Relaxed structures: Co(0001) on WO3(001) (monoclinic tungsten trioxide structure)

The metal film is strained to fit the substrate, and the learned potential PET-MAD placed it. DFT then relaxed the substrate's upper half and the film's two nearest planes, with the rest of the film rigid.

The substrate's slab alone (96 O and 32 W atoms), relaxed in r2SCAN+rVV10:
128
Lattice="7.2767 0 0 0 14.8647 0 0 0 33.9269" pbc="T T F"
O 5.544 0.292 5.5
O 2.495 3.862 5.516
O 5.544 7.724 5.5
O 2.495 11.294 5.516
O 0.443 0.199 7.166
W 5.81 0.164 7.158
O 0.349 3.53 7.195
W 2.249 3.606 7.164
O 0.443 7.631 7.166
W 5.81 7.596 7.158
O 0.349 10.962 7.195
W 2.249 11.039 7.164
O 2.436 1.771 7.266
O 6.014 5.604 7.262
O 2.436 9.203 7.266
O 6.014 13.036 7.262
O 5.695 1.956 7.661
O 1.993 5.554 7.687
O 4.001 7.247 7.718
O 5.695 9.389 7.661
O 1.993 12.986 7.687
O 4.001 14.679 7.718
O 4.058 3.915 7.767
O 4.058 11.347 7.767
W 5.916 3.893 7.898
W 2.147 7.356 7.901
W 5.916 11.325 7.898
W 2.147 14.789 7.901
O 1.942 3.378 9.484
O 6.154 7.291 9.467
O 1.942 10.81 9.484
O 6.154 14.724 9.467
O 1.895 0.189 9.588
O 6.216 4.09 9.584
O 1.895 7.621 9.588
O 6.216 11.522 9.584
W 5.929 0.155 11.164
O 4.07 0.284 11.188
O 6.212 1.935 11.239
W 2.243 3.537 11.184
O 4.108 3.466 11.165
O 2.493 5.518 11.187
W 5.929 7.587 11.164
O 4.07 7.716 11.188
O 6.212 9.367 11.239
O 4.108 10.898 11.165
W 2.243 10.969 11.184
O 2.493 12.951 11.187
O 2.046 1.812 11.741
O 5.605 5.664 11.728
W 2.287 7.246 11.736
O 2.046 9.245 11.741
O 5.605 13.096 11.728
W 2.287 14.679 11.736
W 5.888 3.876 11.767
O 0.48 4.001 11.773
O 0.415 7.172 11.783
W 5.888 11.308 11.767
O 0.48 11.433 11.773
O 0.415 14.605 11.783
O 5.633 3.509 13.427
O 2.609 7.055 13.41
O 5.633 10.941 13.427
O 2.609 14.488 13.41
O 5.634 0.377 13.523
O 2.61 3.924 13.506
O 5.634 7.81 13.523
O 2.61 11.356 13.506
W 5.958 0.188 15.197
O 0.552 0.26 15.15
O 2.639 1.768 15.204
O 0.488 3.431 15.16
W 2.36 3.556 15.167
O 6.197 5.62 15.189
W 5.958 7.62 15.197
O 0.552 7.692 15.15
O 2.639 9.2 15.204
O 0.488 10.864 15.16
W 2.36 10.988 15.167
O 6.197 13.052 15.189
O 5.752 1.914 15.747
W 6.005 3.897 15.747
O 2.032 5.497 15.695
O 4.174 7.148 15.744
O 5.752 9.347 15.747
W 6.005 11.329 15.747
O 2.032 12.929 15.695
O 4.174 14.581 15.744
O 4.136 3.966 15.768
W 2.316 7.276 15.769
O 4.136 11.398 15.768
W 2.316 14.708 15.769
O 2.029 3.341 17.348
O 6.351 7.241 17.345
O 2.029 10.774 17.348
O 6.351 14.673 17.345
O 6.305 4.06 17.448
O 6.305 11.492 17.448
O 2.091 0.141 17.466
O 2.091 7.573 17.466
W 6.101 0.081 19.031
W 2.331 3.537 19.035
W 6.101 7.514 19.031
W 2.331 10.969 19.035
O 4.246 0.188 19.218
O 6.256 1.882 19.237
O 4.19 3.521 19.162
O 4.246 7.621 19.218
O 6.256 9.314 19.237
O 4.19 10.953 19.162
O 2.552 5.477 19.276
O 2.552 12.909 19.276
O 2.234 1.829 19.67
O 0.621 3.906 19.738
O 5.811 5.665 19.672
O 2.234 9.262 19.67
O 0.621 11.338 19.738
O 5.811 13.097 19.672
W 5.997 3.833 19.767
O 0.527 7.236 19.767
W 2.439 7.266 19.776
W 5.997 11.265 19.767
O 0.527 14.668 19.767
W 2.439 14.698 19.776
O 5.75 3.564 21.413
O 2.704 7.142 21.435
O 5.75 10.996 21.413
O 2.704 14.575 21.435

The strained film alone (84 Co atoms), relaxed in r2SCAN+rVV10:
84
Lattice="7.2767 0 0 0 14.8647 0 0 0 33.9269" pbc="T T F"
Co 1.25 0.75 23.626
Co 3.676 0.75 23.626
Co 6.101 0.75 23.626
Co 2.29 2.873 23.626
Co 4.715 2.873 23.626
Co 7.141 2.873 23.626
Co 0.904 4.997 23.626
Co 3.329 4.997 23.626
Co 5.755 4.997 23.626
Co 1.943 7.12 23.626
Co 4.369 7.12 23.626
Co 6.794 7.12 23.626
Co 0.557 9.244 23.626
Co 2.983 9.244 23.626
Co 5.408 9.244 23.626
Co 1.597 11.367 23.626
Co 4.022 11.367 23.626
Co 6.448 11.367 23.626
Co 0.21 13.491 23.626
Co 2.636 13.491 23.626
Co 5.062 13.491 23.626
Co 0.006 0.014 25.565
Co 2.432 0.014 25.565
Co 4.857 0.014 25.565
Co 1.046 2.138 25.565
Co 3.472 2.138 25.565
Co 5.897 2.138 25.565
Co 2.085 4.261 25.565
Co 4.511 4.261 25.565
Co 6.937 4.261 25.565
Co 0.699 6.384 25.565
Co 3.125 6.385 25.565
Co 5.551 6.385 25.565
Co 1.739 8.508 25.565
Co 4.165 8.508 25.565
Co 6.59 8.508 25.565
Co 0.353 10.632 25.565
Co 2.778 10.632 25.565
Co 5.204 10.632 25.565
Co 1.393 12.755 25.565
Co 3.818 12.755 25.565
Co 6.244 12.755 25.565
Co 1.244 0.748 27.61
Co 3.669 0.748 27.61
Co 6.095 0.748 27.61
Co 2.283 2.872 27.61
Co 4.709 2.872 27.61
Co 7.135 2.872 27.61
Co 0.897 4.995 27.61
Co 3.323 4.995 27.61
Co 5.748 4.995 27.61
Co 1.937 7.119 27.61
Co 4.363 7.119 27.61
Co 6.788 7.119 27.61
Co 0.551 9.243 27.61
Co 2.976 9.243 27.61
Co 5.402 9.243 27.61
Co 1.59 11.366 27.61
Co 4.016 11.366 27.61
Co 6.441 11.366 27.61
Co 0.204 13.49 27.61
Co 2.63 13.49 27.61
Co 5.055 13.49 27.61
Co 0.089 0.041 29.614
Co 2.514 0.041 29.614
Co 4.94 0.041 29.614
Co 1.128 2.164 29.614
Co 3.554 2.164 29.614
Co 5.979 2.164 29.614
Co 2.168 4.288 29.614
Co 4.593 4.288 29.614
Co 7.019 4.288 29.614
Co 0.782 6.411 29.614
Co 3.208 6.411 29.614
Co 5.633 6.411 29.614
Co 1.821 8.535 29.614
Co 4.247 8.535 29.614
Co 6.673 8.535 29.614
Co 0.435 10.658 29.614
Co 2.861 10.658 29.614
Co 5.287 10.658 29.614
Co 1.475 12.782 29.614
Co 3.9 12.782 29.614
Co 6.326 12.782 29.614
